Relaxed point defects in VAg3Te4 (P-43m)

Each is one defect in a periodic cell, named by the atoms that it adds and removes. Nearby atoms may have rearranged, and its site needn't be the most stable one. Unless it was free, the lattice is the bulk crystal's, which may come from another functional.

One Ag vacancy (Ag23Te32V8), relaxed in r2SCAN+rVV10:
63
Lattice="12.6321 0 0 0 12.6321 0 0 0 12.6321" pbc="T T T"
V 0.014 0 0
V 6.302 0 0
Ag 9.474 0 0
V 0.004 6.316 0
Ag 3.158 6.316 0
V 6.312 6.316 0
Ag 9.474 6.316 0
Ag 0.07 3.088 0.085
Ag 6.246 9.544 0.085
Te 1.72 1.338 1.338
Te 4.596 11.294 1.338
Te 7.804 1.518 1.518
Te 4.813 4.786 1.493
Te 11.134 4.79 1.503
Te 1.503 7.846 1.493
Te 7.814 7.842 1.503
Te 11.145 11.114 1.518
Ag 0.07 0.085 3.088
Ag 0.003 6.322 3.149
Ag 6.313 6.31 3.149
Ag 6.246 12.547 3.088
Te 4.813 1.493 4.786
Te 11.134 1.503 4.79
Te 1.51 4.803 4.803
Te 7.829 4.803 4.803
Te 4.806 7.829 4.803
Te 11.12 7.829 4.803
Te 1.503 11.139 4.786
Te 7.814 11.129 4.79
V 0.004 0 6.316
Ag 3.158 0 6.316
V 6.312 0 6.316
Ag 9.474 0 6.316
Ag 0.003 3.149 6.322
Ag 6.313 3.149 6.31
V 0 6.316 6.316
Ag 3.158 6.316 6.316
V 6.316 6.316 6.316
Ag 9.474 6.316 6.316
Ag 0.003 9.484 6.31
Ag 6.313 9.484 6.322
Te 1.503 1.493 7.846
Te 7.814 1.503 7.842
Te 4.806 4.803 7.829
Te 11.12 4.803 7.829
Te 1.51 7.829 7.829
Te 7.829 7.829 7.829
Te 4.813 11.139 7.846
Te 11.134 11.129 7.842
Ag 6.246 0.085 9.544
Ag 0.003 6.31 9.484
Ag 6.313 6.322 9.484
Ag 0.07 12.547 9.544
Te 11.145 1.518 11.114
Te 1.503 4.786 11.139
Te 7.814 4.79 11.129
Te 4.813 7.846 11.139
Te 11.134 7.842 11.129
Te 7.804 11.114 11.114
Te 4.596 1.338 11.294
Te 1.72 11.294 11.294
Ag 6.246 3.088 12.547
Ag 0.07 9.544 12.547
